Relaxed structures from a DFT study of an N dangling bond (backed by two Ga and one Al) near the interface of Si3N4 on the polar faces of Al0.25Ga0.75N

They can include metastable forms and reference structures, such as a clean host or a free molecule. Learned potentials proposed many of the starting structures, and made any amorphous part.

A periodic cell (Al20Ga55H20N146Si50, charge +1), relaxed in r2SCAN:
291
Lattice="11.4786 0 0 -0.4415 11.4701 0 -0.3003 -0.2072 23.7841" pbc="T T T"
N 10.288 1.202 0.448
Ga 7.382 8.708 0.366
N 0.148 6.641 0.539
N 9.233 4.391 0.681
N 7.039 2 0.76
N 3.879 2.731 0.84
N 0.831 3.555 0.836
N 6.156 5.047 0.789
N 8.545 7.253 0.843
N 10.7 9.675 0.823
N 7.655 10.581 0.818
N 4.367 11.079 0.782
N 1.715 0.416 0.937
N 2.345 8.904 0.879
N 3.291 5.893 0.971
Ga 8.79 2.492 1.237
Al 0.491 1.694 1.336
Al 9.407 10.986 1.343
Ga 6.6 0.278 1.364
Ga 5.737 3.195 1.4
Ga 2.682 4.167 1.448
Ga 11.01 4.875 1.4
Ga 1.911 7.068 1.38
Ga 10.293 7.861 1.382
Al 0.983 10.183 1.426
Ga 3.424 0.909 1.458
Ga 7.897 5.545 1.471
Al 4.952 6.324 1.592
N 5.888 8.207 1.607
Ga 4.138 9.352 1.605
N 6.716 8.503 3.084
N 8.813 2.493 3.239
N 9.251 10.903 3.223
N 6.523 0.191 3.305
N 0.374 1.737 3.251
N 10.978 4.836 3.306
N 10.106 7.843 3.302
N 0.879 10.069 3.324
N 3.508 0.955 3.394
N 5.681 3.295 3.355
N 2.588 4.054 3.39
N 7.823 5.499 3.37
N 1.744 7.1 3.374
N 4.812 6.266 3.471
N 3.875 9.328 3.49
Ga 8.278 7.322 3.828
Ga 7.419 10.384 3.799
Ga 1.702 0.439 3.928
Ga 10.114 1.225 3.938
Ga 7.018 1.987 3.914
Ga 10.57 9.639 3.943
Ga 3.915 2.752 3.992
Ga 0.821 3.503 3.955
Ga 9.224 4.262 3.953
Al 6.095 5.01 4.015
Al 3.031 5.803 3.965
Ga -0.026 6.592 4.002
Al 5.14 8.033 4.034
Al 2.129 8.846 4.017
Ga 4.352 11.147 4.05
N 8.299 7.369 5.794
N 7.406 10.401 5.792
N 1.696 0.447 5.892
N 10.096 1.21 5.881
N 6.994 1.93 5.881
N 3.896 2.742 5.93
N 0.776 3.527 5.909
N 9.256 4.288 5.894
N 6.109 5.012 5.883
N 2.983 5.828 5.875
N -0.04 6.545 5.941
N 5.187 8.111 5.894
N 2.153 8.836 5.912
N 10.54 9.64 5.877
N 4.37 11.122 5.987
Al 6.557 0.182 6.498
Ga 8.762 2.485 6.507
Ga 5.675 3.227 6.543
Ga 2.565 4.033 6.539
Al 10.985 4.785 6.522
Ga 7.876 5.559 6.47
Ga 4.77 6.294 6.527
Al 1.71 7.084 6.511
Ga 10.086 7.86 6.492
Ga 6.968 8.627 6.485
Al 3.887 9.355 6.524
Ga 9.189 10.891 6.497
Ga 3.454 0.957 6.57
Ga 0.384 1.722 6.559
Ga 0.829 10.136 6.562
N 6.545 0.196 8.405
N 8.755 2.493 8.444
N 10.992 4.778 8.414
N 7.829 5.553 8.407
N 1.718 7.087 8.393
N 10.09 7.896 8.439
N 6.943 8.615 8.424
N 3.918 9.318 8.41
N 3.421 0.991 8.527
N 0.414 1.689 8.525
N 5.632 3.265 8.494
N 2.607 3.993 8.493
N 4.823 6.303 8.478
N 0.84 10.183 8.526
N 9.197 10.902 8.456
Ga 9.196 4.305 9.021
Al 6.109 5.022 9.042
Ga -0.052 6.595 9.022
Ga 8.309 7.351 9.011
Al 5.219 8.08 9.025
Ga 10.081 1.22 9.098
Ga 6.982 1.978 9.086
Al 3.897 2.745 9.111
Ga 0.836 3.505 9.141
Ga 3.014 5.803 9.098
Ga 2.149 8.849 9.118
Ga 7.426 10.394 9.078
Ga 4.313 11.123 9.058
Al 1.714 0.445 9.174
Ga 10.545 9.681 9.169
N 9.188 4.309 10.944
N 6.127 4.996 10.937
N -0.026 6.64 10.945
N 8.338 7.377 10.917
N 5.209 8.082 10.911
N 10.063 1.287 11.043
N 3.898 2.76 11.009
N 2.959 5.836 11.043
N 7.426 10.404 11.037
N 4.262 11.044 10.999
N 1.683 0.451 11.098
N 7.036 1.971 11.057
N 0.811 3.49 11.137
N 2.175 8.801 11.083
N 10.549 9.748 11.193
Ga 10.96 4.864 11.526
Ga 6.462 0.16 11.588
Al 8.783 2.574 11.574
Ga 5.668 3.224 11.627
Ga 7.856 5.616 11.58
Ga 4.781 6.266 11.553
Ga 10.091 7.898 11.602
Ga 6.979 8.591 11.562
Al 3.925 9.263 11.603
Ga 3.474 0.962 11.712
Al 0.344 1.701 11.658
Al 1.662 7.066 11.678
Ga 9.126 11.02 11.749
Ga 2.597 4.053 11.79
Ga 0.936 10.113 11.863
H 0.209 1.505 13.236
H 3.727 1.12 13.291
N 6.089 0.005 13.42
N 8.938 2.946 13.383
N 10.786 5.204 13.456
N 8.068 5.773 13.496
N 5.004 6.11 13.452
N 9.984 7.823 13.498
N 6.973 8.286 13.452
N 1.384 7.153 13.553
N 4.05 8.694 13.555
N 5.567 3.144 13.726
N 2.94 4.282 13.667
N 9.017 -0.001 13.8
N 1.563 9.835 13.816
H 6.539 3.397 13.943
H -0.022 4.539 13.873
Si 9.14 4.567 13.933
H 4.255 9.63 13.944
Si 8.388 7.417 14.007
Si 5.481 7.62 14.041
Si -0.223 6.846 14.12
Si 4.547 4.659 14.212
H 0.434 2.662 14.308
Si 2.374 8.348 14.314
Si 5.598 1.345 14.44
H 9.316 10.973 14.35
Si 6.953 11.186 14.482
Si 8.832 1.725 14.564
N 0.541 3.396 15.021
N 7.253 1.387 15.143
Si 2.162 3.91 15.131
Si 0.887 10.612 15.108
N 1.519 0.814 15.381
N 10.661 10.657 15.538
N 9.189 4.327 15.604
N 3.361 2.75 15.72
N 8.456 7.858 15.721
N 4.652 0.474 15.771
N 10.082 1.846 15.777
N 5.68 7.66 15.755
N 6.585 10.185 15.793
N 4.702 4.846 15.946
N -0.397 6.802 15.88
Si 10.602 3.469 16.037
N 2.799 8.055 16.009
Si -0.108 0.82 16.133
Si 3.018 1.187 16.146
H 9.021 5.128 16.197
N 1.936 5.264 16.268
Si 7.026 8.594 16.293
Si 4.363 7.937 16.746
Si 4.537 3.355 16.842
Si 9.794 7.596 16.76
N 1.276 10.033 16.753
Si 5.261 10.873 16.773
H 6.42 2.073 16.93
Si 0.482 5.769 17.02
Si 3.438 5.403 17.056
Si -0.373 10.211 17.155
Si 2.505 9.179 17.446
N 4.241 9.585 17.388
N 11.054 4.23 17.48
N 5.697 2.378 17.59
H 6.795 6.056 17.695
N 2.599 1.358 17.8
N 10.291 8.93 17.808
N -0.15 0.33 17.865
N 6.846 0.129 18.037
N 9.385 6.471 17.981
N 4.053 6.711 17.955
N 7.077 8.775 18.013
N 3.5 4.017 18.066
H 2.024 0.631 18.197
H 8.757 2.154 18.486
N 0.576 6.772 18.465
Si 7.911 6 18.651
Si 7.37 10.372 18.733
Si 2.673 2.744 18.796
Si 10.053 3.909 18.916
Si 5.914 1.285 19.011
N 9.636 2.225 18.996
N 8.344 4.442 19.205
N 2.108 8.866 19.19
Si 10.361 0.705 19.273
Si 10.543 6.551 19.272
N 8.971 10.694 19.372
Si 10.096 9.324 19.498
Si 6.481 8.139 19.564
Si 4.264 6.282 19.672
N 4.974 -0.061 19.824
N 1.291 3.045 19.82
Si 1.603 7.286 19.787
N 3.803 2.319 20.001
N 5.423 4.915 20.034
N 10.911 5.001 19.954
N 2.555 5.873 20.123
N 7.462 6.864 20.113
N 4.877 7.939 20.125
N 6.399 2.479 20.249
N 9.833 7.827 20.235
N 6.649 9.76 20.178
Si 7.107 4.051 20.303
N 2.14 0.331 20.367
Si 1.704 10.076 20.43
Si 1.12 4.672 20.459
N -0.038 9.901 20.455
Si 4.894 3.384 20.628
Si 3.771 0.754 20.657
Si 4.732 9.725 20.652
Si 1.135 1.614 20.906
N 10.997 0.944 20.996
H -0.389 10.729 20.956
Si 8.626 7.34 21.346
N 0.694 7.386 21.399
H 0.161 8.256 21.37
N 3.106 9.875 21.54
Si 7.163 10.13 21.78
N 8.367 0.288 22.005
N 7.364 4.334 22.044
H 7.561 0.92 22.096
N 0.793 4.848 22.178
N 9.548 6.044 22.241
N 4.073 0.942 22.341
N 4.527 3.663 22.289
N 7.947 8.655 22.318
N 5.485 10.133 22.263
Si 9.844 1.264 22.373
N 1.687 2.307 22.394
N 10.137 3.043 22.373
H 5.495 6.178 22.438
Si -0.127 6.263 22.508
Si 8.979 4.382 22.693
Si 5.781 4.774 22.82
Si 4.014 10.822 22.819
Si 3.443 2.421 22.906
Si 0.407 3.369 22.9
H 2.12 8.686 23.64
H 10.396 9.46 23.584
H 8.555 6.745 23.696
H 7.476 10.884 23.715

A periodic cell (Al20Ga55H20N146Si50, charge +2, net moment 1 μB), relaxed in r2SCAN:
291
Lattice="11.4786 0 0 -0.4415 11.4701 0 -0.3003 -0.2072 23.7841" pbc="T T T"
N 10.288 1.203 0.447
Ga 7.382 8.707 0.375
N 0.149 6.642 0.54
N 9.233 4.392 0.682
N 7.038 2 0.759
N 3.879 2.732 0.842
N 0.832 3.555 0.837
N 6.155 5.047 0.792
N 8.545 7.252 0.846
N 10.699 9.675 0.825
N 7.653 10.581 0.821
N 4.365 11.082 0.783
N 1.715 0.416 0.936
N 2.346 8.904 0.882
N 3.291 5.892 0.972
Ga 8.788 2.492 1.24
Al 0.491 1.693 1.338
Al 9.408 10.986 1.345
Ga 6.6 0.279 1.368
Ga 5.737 3.193 1.404
Ga 11.011 4.874 1.403
Ga 1.913 7.068 1.384
Ga 10.293 7.861 1.385
Al 0.983 10.182 1.427
Ga 3.422 0.909 1.462
Ga 2.683 4.168 1.452
Ga 7.897 5.544 1.474
Al 4.951 6.324 1.597
N 5.887 8.207 1.611
Ga 4.137 9.352 1.607
N 6.716 8.502 3.088
N 8.812 2.491 3.241
N 9.25 10.9 3.225
N 6.522 0.189 3.308
N 0.374 1.735 3.253
N 10.978 4.834 3.308
N 10.106 7.84 3.305
N 0.879 10.068 3.326
N 3.507 0.953 3.398
N 5.68 3.292 3.359
N 2.588 4.052 3.394
N 7.822 5.496 3.374
N 1.744 7.097 3.377
N 4.811 6.264 3.475
N 3.874 9.326 3.494
Ga 8.278 7.319 3.829
Ga 7.418 10.381 3.798
Ga 1.701 0.436 3.928
Ga 10.113 1.222 3.938
Ga 7.017 1.984 3.916
Ga 10.57 9.637 3.942
Ga 3.914 2.75 3.994
Ga 0.82 3.5 3.956
Ga 9.224 4.259 3.953
Al 6.094 5.008 4.018
Al 3.03 5.801 3.967
Ga -0.026 6.589 4.003
Al 5.14 8.031 4.036
Al 2.128 8.844 4.019
Ga 4.351 11.145 4.051
N 8.298 7.364 5.797
N 7.404 10.396 5.793
N 1.695 0.443 5.895
N 10.095 1.206 5.882
N 6.994 1.925 5.885
N 3.895 2.737 5.936
N 0.776 3.522 5.913
N 9.255 4.283 5.896
N 6.107 5.007 5.888
N 2.982 5.823 5.881
N -0.04 6.54 5.945
N 5.185 8.105 5.899
N 2.152 8.831 5.915
N 10.539 9.636 5.878
N 4.369 11.117 5.99
Al 6.556 0.176 6.495
Ga 8.761 2.48 6.504
Ga 5.674 3.222 6.542
Ga 2.564 4.027 6.537
Al 10.983 4.781 6.52
Ga 7.876 5.554 6.467
Ga 4.768 6.29 6.526
Al 1.709 7.079 6.511
Ga 10.085 7.855 6.488
Ga 6.967 8.622 6.482
Al 3.885 9.35 6.523
Ga 9.188 10.887 6.492
Ga 3.452 0.951 6.567
Ga 0.382 1.717 6.556
Ga 0.828 10.131 6.559
N 6.544 0.189 8.407
N 8.755 2.487 8.445
N 10.989 4.773 8.417
N 7.827 5.547 8.409
N 1.718 7.077 8.399
N 10.089 7.889 8.439
N 6.941 8.608 8.425
N 3.916 9.311 8.413
N 3.42 0.983 8.531
N 0.413 1.682 8.528
N 5.631 3.259 8.5
N 2.606 3.985 8.5
N 4.819 6.295 8.486
N 0.839 10.176 8.527
N 9.197 10.897 8.455
Ga 9.193 4.298 9.015
Al 6.109 5.016 9.037
Ga -0.055 6.59 9.018
Ga 8.308 7.346 9.005
Al 5.218 8.074 9.02
Ga 10.081 1.213 9.093
Ga 6.984 1.97 9.078
Al 3.897 2.735 9.101
Ga 0.83 3.498 9.129
Ga 3.013 5.795 9.092
Ga 2.147 8.843 9.112
Ga 7.426 10.387 9.07
Ga 4.313 11.116 9.051
Al 1.712 0.437 9.17
Ga 10.543 9.674 9.159
N 9.186 4.302 10.943
N 6.126 4.991 10.942
N -0.028 6.634 10.946
N 8.335 7.371 10.916
N 5.206 8.072 10.913
N 10.064 1.282 11.044
N 3.901 2.747 11.014
N 7.428 10.395 11.033
N 4.263 11.034 10.999
N 1.681 0.443 11.102
N 7.037 1.962 11.057
N 0.811 3.485 11.141
N 2.96 5.82 11.061
N 2.172 8.79 11.084
N 10.548 9.74 11.189
Ga 10.952 4.861 11.519
Ga 4.786 6.262 11.544
Ga 6.465 0.149 11.577
Al 8.783 2.567 11.57
Ga 5.676 3.217 11.604
Ga 7.86 5.612 11.573
Ga 10.087 7.893 11.594
Ga 6.978 8.586 11.554
Al 3.921 9.254 11.596
Ga 3.474 0.94 11.707
Al 0.341 1.695 11.656
Ga 2.601 4.027 11.738
Al 1.656 7.059 11.673
Ga 9.128 11.011 11.738
Ga 0.928 10.102 11.85
H 0.215 1.539 13.241
H 3.728 1.115 13.287
N 6.105 -0.004 13.414
N 8.927 2.944 13.381
N 6.965 8.282 13.448
N 10.768 5.204 13.451
N 8.049 5.77 13.498
N 4.982 6.109 13.461
N 9.979 7.817 13.494
N 1.394 7.115 13.563
N 4.043 8.687 13.556
N 5.584 3.139 13.746
N 2.983 4.252 13.707
N 9.03 -0.008 13.796
N 1.546 9.807 13.815
H 6.569 3.376 13.928
H -0.045 4.535 13.864
Si 9.125 4.564 13.932
H 4.244 9.625 13.942
Si 8.382 7.416 14.008
Si 5.475 7.633 14.045
Si -0.235 6.838 14.121
Si 4.625 4.655 14.248
H 0.442 2.685 14.306
Si 2.371 8.336 14.321
H 9.331 10.968 14.344
Si 5.636 1.333 14.431
Si 6.97 11.171 14.476
Si 8.844 1.716 14.556
N 0.53 3.423 15.021
N 7.269 1.375 15.143
Si 0.883 10.603 15.104
Si 2.118 3.963 15.19
N 1.525 0.813 15.359
N 10.661 10.662 15.537
N 9.173 4.331 15.606
N 3.32 2.803 15.721
N 8.451 7.86 15.72
N 4.657 0.511 15.753
N 10.091 1.853 15.769
N 5.677 7.662 15.756
N 6.582 10.184 15.791
N -0.402 6.808 15.88
Si 10.586 3.48 16.044
N 4.733 4.853 15.968
N 2.798 8.053 16.015
Si -0.107 0.822 16.129
Si 3.021 1.19 16.11
H 9.004 5.135 16.194
N 1.94 5.302 16.286
Si 7.025 8.595 16.299
Si 4.365 7.954 16.75
N 1.275 10.038 16.748
Si 9.789 7.604 16.764
Si 5.268 10.888 16.772
H 6.434 2.08 16.934
Si 4.563 3.374 16.86
Si 0.466 5.79 17.035
Si 3.451 5.426 17.074
Si -0.372 10.217 17.157
N 4.234 9.606 17.372
N 11.056 4.242 17.479
Si 2.501 9.188 17.451
N 5.701 2.378 17.587
H 6.8 6.06 17.693
N 2.603 1.384 17.765
N 10.288 8.938 17.807
N -0.137 0.341 17.861
N 6.843 0.137 18.034
N 3.496 4.017 18.049
N 9.386 6.478 17.985
N 4.068 6.727 17.963
N 7.072 8.781 18.015
H 1.966 0.678 18.112
H 8.749 2.163 18.505
N 0.571 6.787 18.47
Si 7.911 6.005 18.655
Si 7.37 10.379 18.735
Si 2.675 2.745 18.799
Si 10.053 3.917 18.92
Si 5.91 1.286 19.023
N 9.643 2.233 18.985
N 8.346 4.447 19.205
N 2.112 8.872 19.187
Si 10.365 0.714 19.273
Si 10.54 6.561 19.284
N 8.973 10.705 19.361
Si 10.094 9.332 19.5
Si 6.485 8.147 19.572
Si 4.271 6.295 19.688
N 4.976 -0.061 19.822
N 1.3 3.051 19.817
Si 1.603 7.294 19.792
N 3.827 2.314 19.976
N 5.421 4.916 20.025
N 10.917 5.007 19.952
N 2.558 5.878 20.113
N 7.461 6.867 20.115
N 4.88 7.948 20.132
N 6.406 2.483 20.247
N 9.828 7.837 20.239
N 6.655 9.767 20.18
N 2.143 0.343 20.344
Si 7.114 4.054 20.309
N -0.035 9.909 20.448
Si 1.705 10.087 20.424
Si 1.123 4.677 20.463
Si 4.899 3.386 20.631
Si 3.772 0.753 20.656
Si 4.732 9.731 20.658
Si 1.135 1.617 20.906
N 10.998 0.95 20.992
H -0.388 10.734 20.954
Si 8.623 7.344 21.354
N 0.693 7.388 21.396
H 0.163 8.26 21.37
N 3.103 9.888 21.535
Si 7.163 10.135 21.788
N 8.368 0.291 22.005
N 7.363 4.339 22.045
H 7.563 0.92 22.12
N 0.796 4.851 22.179
N 9.549 6.046 22.24
N 4.071 0.948 22.336
N 4.525 3.665 22.286
N 7.941 8.656 22.322
N 5.482 10.14 22.262
Si 9.844 1.266 22.379
N 1.689 2.311 22.39
N 10.139 3.046 22.371
H 5.492 6.176 22.436
Si -0.126 6.265 22.513
Si 8.98 4.384 22.697
Si 5.779 4.775 22.826
Si 4.012 10.829 22.823
Si 3.442 2.424 22.911
Si 0.408 3.371 22.902
H 2.121 8.685 23.643
H 10.396 9.459 23.586
H 8.554 6.745 23.699
H 7.476 10.886 23.719

A periodic cell (Al20Ga55H20N146Si50, charge +3), relaxed in r2SCAN:
291
Lattice="11.4786 0 0 -0.4415 11.4701 0 -0.3003 -0.2072 23.7841" pbc="T T T"
N 10.289 1.202 0.446
Ga 7.383 8.707 0.373
N 0.149 6.642 0.539
N 9.233 4.39 0.68
N 7.037 2.001 0.771
N 3.879 2.732 0.841
N 0.829 3.556 0.837
N 6.154 5.048 0.787
N 8.545 7.251 0.844
N 10.7 9.676 0.821
N 7.653 10.582 0.817
N 4.365 11.082 0.783
N 2.346 8.904 0.876
N 1.717 0.422 0.956
N 3.287 5.891 1.002
Ga 8.793 2.493 1.242
Al 0.48 1.702 1.343
Al 9.406 10.984 1.345
Ga 6.601 0.274 1.371
Ga 5.735 3.2 1.407
Ga 11.007 4.877 1.405
Ga 1.898 7.078 1.39
Ga 10.29 7.863 1.385
Al 0.98 10.174 1.428
Ga 3.435 0.912 1.468
Ga 2.673 4.15 1.458
Ga 7.9 5.544 1.473
Al 4.971 6.334 1.597
N 5.887 8.207 1.609
Ga 4.138 9.353 1.608
N 6.713 8.501 3.084
N 8.812 2.491 3.239
N 9.25 10.901 3.224
N 6.522 0.191 3.308
N 0.375 1.735 3.252
N 10.977 4.835 3.308
N 10.106 7.842 3.303
N 0.88 10.071 3.323
N 3.505 0.955 3.399
N 5.679 3.293 3.358
N 2.587 4.055 3.394
N 7.821 5.497 3.371
N 1.745 7.099 3.375
N 4.807 6.265 3.47
N 3.874 9.329 3.492
Ga 8.278 7.321 3.83
Ga 7.419 10.383 3.801
Ga 1.7 0.438 3.937
Ga 10.111 1.221 3.94
Ga 7.018 1.985 3.92
Ga 10.568 9.638 3.944
Ga 3.916 2.752 3.998
Ga 0.817 3.502 3.961
Ga 9.223 4.261 3.955
Al 6.095 5.009 4.018
Al 3.029 5.803 3.974
Ga -0.03 6.59 4.005
Al 5.139 8.035 4.038
Al 2.129 8.849 4.021
Ga 4.353 11.146 4.055
N 8.298 7.368 5.795
N 7.405 10.4 5.793
N 1.696 0.446 5.898
N 10.096 1.21 5.882
N 6.994 1.929 5.884
N 3.895 2.741 5.935
N 0.777 3.525 5.913
N 9.255 4.286 5.896
N 6.107 5.012 5.886
N 2.982 5.827 5.881
N -0.039 6.544 5.943
N 5.185 8.108 5.897
N 2.153 8.835 5.915
N 10.541 9.639 5.878
N 4.369 11.121 5.991
Al 6.557 0.18 6.497
Ga 8.763 2.484 6.506
Ga 5.675 3.226 6.544
Ga 2.564 4.032 6.542
Al 10.984 4.784 6.522
Ga 7.877 5.558 6.468
Ga 4.769 6.294 6.528
Al 1.709 7.084 6.514
Ga 10.086 7.859 6.489
Ga 6.968 8.625 6.482
Al 3.886 9.354 6.525
Ga 9.19 10.89 6.493
Ga 3.453 0.955 6.572
Ga 0.383 1.72 6.561
Ga 0.828 10.134 6.563
N 6.546 0.193 8.407
N 8.757 2.491 8.447
N 10.992 4.776 8.418
N 7.83 5.552 8.409
N 1.719 7.084 8.398
N 10.091 7.894 8.439
N 6.944 8.612 8.424
N 3.918 9.317 8.414
N 3.423 0.99 8.534
N 0.416 1.688 8.531
N 5.632 3.263 8.499
N 2.608 3.991 8.5
N 4.822 6.301 8.484
N 0.842 10.183 8.531
N 9.199 10.902 8.455
Ga 9.196 4.303 9.014
Al 6.111 5.021 9.035
Ga -0.053 6.594 9.017
Ga 8.31 7.351 9.003
Al 5.221 8.079 9.019
Ga 4.315 11.122 9.05
Ga 10.084 1.219 9.094
Ga 6.986 1.975 9.078
Al 3.898 2.743 9.107
Ga 0.835 3.503 9.135
Ga 3.015 5.802 9.093
Ga 2.149 8.848 9.111
Ga 7.429 10.391 9.067
Al 1.716 0.445 9.174
Ga 10.545 9.678 9.157
N 9.189 4.307 10.944
N 6.131 4.995 10.938
N -0.026 6.639 10.947
N 8.339 7.377 10.916
N 5.211 8.078 10.913
N 10.069 1.288 11.046
N 3.901 2.759 11.019
N 7.433 10.399 11.03
N 4.264 11.041 11
N 1.691 0.453 11.112
N 7.039 1.966 11.057
N 0.815 3.492 11.145
N 2.966 5.832 11.055
N 2.175 8.797 11.084
N 10.551 9.746 11.192
Ga 10.957 4.864 11.516
Ga 4.79 6.266 11.539
Ga 6.471 0.152 11.569
Al 8.785 2.571 11.568
Ga 5.68 3.223 11.608
Ga 7.863 5.616 11.562
Ga 10.091 7.897 11.587
Ga 6.982 8.592 11.552
Al 3.925 9.259 11.591
Ga 3.487 0.956 11.702
Al 0.345 1.703 11.66
Al 1.661 7.064 11.666
Ga 9.13 11.018 11.735
Ga 2.601 4.047 11.764
Ga 0.932 10.11 11.843
H 0.216 1.526 13.247
H 3.809 1.141 13.299
N 6.103 -0.017 13.406
N 8.926 2.948 13.381
N 10.773 5.205 13.452
N 8.06 5.781 13.493
N 5.012 6.103 13.456
N 9.978 7.809 13.491
N 6.967 8.292 13.451
N 1.391 7.132 13.558
N 4.046 8.684 13.556
N 5.578 3.14 13.738
N 2.969 4.284 13.695
N 9.023 -0.006 13.797
N 1.549 9.813 13.817
H 6.558 3.373 13.941
H -0.04 4.533 13.862
Si 9.132 4.564 13.932
H 4.251 9.623 13.942
Si 8.379 7.427 14.011
Si 5.48 7.632 14.043
Si -0.23 6.834 14.124
Si 4.599 4.647 14.232
H 0.438 2.676 14.306
Si 2.375 8.342 14.312
H 9.326 10.97 14.341
Si 5.593 1.326 14.402
Si 6.963 11.171 14.473
Si 8.833 1.716 14.552
N 0.533 3.413 15.022
N 7.246 1.373 15.122
Si 0.877 10.599 15.108
Si 2.132 3.952 15.164
N 1.52 0.807 15.372
N 10.656 10.656 15.539
N 9.177 4.334 15.605
N 3.322 2.787 15.736
N 8.455 7.865 15.721
N 4.648 0.491 15.753
N 10.079 1.85 15.77
N 5.68 7.658 15.757
N 6.576 10.181 15.789
N -0.398 6.807 15.882
Si 10.588 3.475 16.041
N 4.721 4.845 15.96
N 2.803 8.052 16.011
Si -0.119 0.819 16.129
Si 3.02 1.183 16.118
H 9.007 5.136 16.197
N 1.939 5.292 16.283
Si 7.025 8.594 16.301
N 1.271 10.03 16.75
Si 9.791 7.6 16.766
Si 4.368 7.939 16.753
Si 5.267 10.888 16.768
H 6.419 2.064 16.928
Si 4.553 3.365 16.856
Si 0.468 5.78 17.034
Si 3.446 5.415 17.072
Si -0.377 10.213 17.16
N 4.227 9.599 17.365
N 11.053 4.236 17.48
Si 2.495 9.182 17.458
N 5.686 2.358 17.583
H 6.799 6.056 17.693
N 2.59 1.369 17.776
N 10.291 8.931 17.811
N -0.14 0.338 17.862
N 6.839 0.128 18.034
N 9.386 6.474 17.986
N 4.062 6.719 17.962
N 7.067 8.777 18.015
H 1.907 0.693 18.1
N 3.499 4.016 18.059
H 8.749 2.159 18.503
N 0.573 6.779 18.474
Si 7.911 6 18.654
Si 7.368 10.374 18.737
Si 2.675 2.742 18.802
Si 10.051 3.911 18.919
Si 5.904 1.278 19.023
N 9.64 2.228 18.989
N 8.348 4.444 19.206
N 2.111 8.866 19.188
Si 10.361 0.709 19.276
Si 10.538 6.559 19.284
N 8.971 10.699 19.361
Si 10.092 9.328 19.502
Si 6.485 8.141 19.574
Si 4.272 6.287 19.686
N 4.975 -0.073 19.823
N 1.305 3.046 19.825
Si 1.604 7.287 19.797
N 3.832 2.303 19.97
N 5.423 4.911 20.025
N 10.922 5.003 19.951
N 2.559 5.873 20.117
N 7.462 6.862 20.116
N 4.878 7.941 20.129
N 6.407 2.478 20.244
N 9.829 7.833 20.241
N 6.654 9.761 20.182
N 2.142 0.337 20.347
Si 7.116 4.049 20.308
N -0.036 9.904 20.448
Si 1.702 10.082 20.427
Si 1.129 4.674 20.465
Si 4.899 3.381 20.626
Si 3.772 0.745 20.655
Si 4.733 9.722 20.662
Si 1.133 1.611 20.907
N 10.997 0.944 20.993
H -0.389 10.73 20.954
Si 8.624 7.341 21.355
N 0.695 7.385 21.398
H 0.164 8.256 21.372
N 3.102 9.882 21.537
Si 7.163 10.13 21.788
N 8.367 0.288 22.003
N 7.363 4.333 22.044
H 7.561 0.923 22.079
N 0.8 4.847 22.181
N 9.552 6.04 22.236
N 4.072 0.944 22.336
N 4.522 3.662 22.282
N 7.944 8.653 22.322
N 5.482 10.132 22.265
Si 9.841 1.263 22.378
N 1.685 2.3 22.396
N 10.139 3.043 22.369
H 5.487 6.173 22.431
Si -0.126 6.263 22.513
Si 8.98 4.381 22.695
Si 5.78 4.772 22.82
Si 4.014 10.824 22.823
Si 3.443 2.42 22.909
Si 0.404 3.367 22.901
H 2.121 8.683 23.638
H 10.392 9.458 23.581
H 8.553 6.745 23.696
H 7.474 10.889 23.716
